Relaxed crystal structures

Cs2EuCdSb2 (Pmc21), relaxed in r2SCAN+rVV10:
{"group": "Pmc2_1", "cell": {"a": 5.049, "b": 10.585, "c": 8.115}, "sites": [["Cs", "2a", 0, 0.1609, 0], ["Cs", "2b", 0.5, 0.0714, 0.3102], ["Eu", "2a", 0, 0.4668, 0.3219], ["Cd", "2b", 0.5, 0.3377, 0.6707], ["Sb", "2a", 0, 0.2179, 0.566], ["Sb", "2b", 0.5, 0.4003, 0.0413]]}

LiEuSb (Pnma), relaxed in r2SCAN+rVV10:
{"group": "Pnma", "cell": {"a": 7.789, "b": 4.75, "c": 8.301}, "sites": [["Eu", "4c", 0.0035, 0.25, 0.7117], ["Li", "4c", 0.1639, 0.25, 0.0771], ["Sb", "4c", 0.2736, 0.25, 0.4077]]}

Li4Eu3Sb4 (Immm), relaxed in r2SCAN+rVV10:
{"group": "Immm", "cell": {"a": 15.419, "b": 7.403, "c": 4.681}, "sites": [["Eu", "2d", 0.5, 0, 0.5], ["Eu", "4e", 0.1277, 0, 0], ["Li", "8n", 0.3252, 0.1912, 0], ["Sb", "4f", 0.215, 0.5, 0], ["Sb", "4h", 0, 0.2003, 0.5]]}

LiEuSb (P63/mmc), relaxed in r2SCAN+rVV10:
{"group": "P6_3/mmc", "cell": {"a": 4.742, "c": 7.974}, "sites": [["Eu", "2a", 0, 0, 0], ["Li", "2d", "1/3", "2/3", 0.75], ["Sb", "2c", "1/3", "2/3", 0.25]]}

Li2BaEuSb2 (P-3m1), relaxed in r2SCAN+rVV10:
{"group": "P-3m1", "cell": {"a": 4.844, "c": 8.452}, "sites": [["Eu", "1a", 0, 0, 0], ["Ba", "1b", 0, 0, 0.5], ["Li", "2d", "1/3", "2/3", 0.8013], ["Sb", "2d", "1/3", "2/3", 0.2263]]}

EuMg2Sb2 (P-3m1), relaxed in r2SCAN+rVV10:
{"group": "P-3m1", "cell": {"a": 4.684, "c": 7.654}, "sites": [["Eu", "1a", 0, 0, 0], ["Mg", "2d", "1/3", "2/3", 0.6305], ["Sb", "2d", "1/3", "2/3", 0.2514]]}

Li3EuSb2 (P-3m1), relaxed in r2SCAN+rVV10:
{"group": "P-3m1", "cell": {"a": 4.606, "c": 7.309}, "sites": [["Eu", "1a", 0, 0, 0], ["Li", "2d", "1/3", "2/3", 0.6471], ["Li", "1b", 0, 0, 0.5], ["Sb", "2d", "1/3", "2/3", 0.2572]]}

Li3LaSb2 (P-3m1), no spin, relaxed in r2SCAN+rVV10:
{"group": "P-3m1", "cell": {"a": 4.62, "c": 7.45}, "sites": [["La", "1a", 0, 0, 0], ["Li", "2d", "1/3", "2/3", 0.6414], ["Li", "1b", 0, 0, 0.5], ["Sb", "2d", "1/3", "2/3", 0.2588]]}

LiEuSb (P-6m2), relaxed in r2SCAN+rVV10:
{"group": "P-6m2", "cell": {"a": 4.592, "c": 4.368}, "sites": [["Eu", "1a", 0, 0, 0], ["Li", "1f", "2/3", "1/3", 0.5], ["Sb", "1d", "1/3", "2/3", 0.5]]}

Li4EuSb2 (R-3m), relaxed in r2SCAN+rVV10:
{"group": "R-3m", "cell": {"a": 4.666, "c": 24.808}, "sites": [["Eu", "3a", 0, 0, 0], ["Sb", "6c", 0, 0, 0.2502], ["Li", "6c", 0, 0, 0.1364], ["Li", "6c", 0, 0, 0.4268]]}
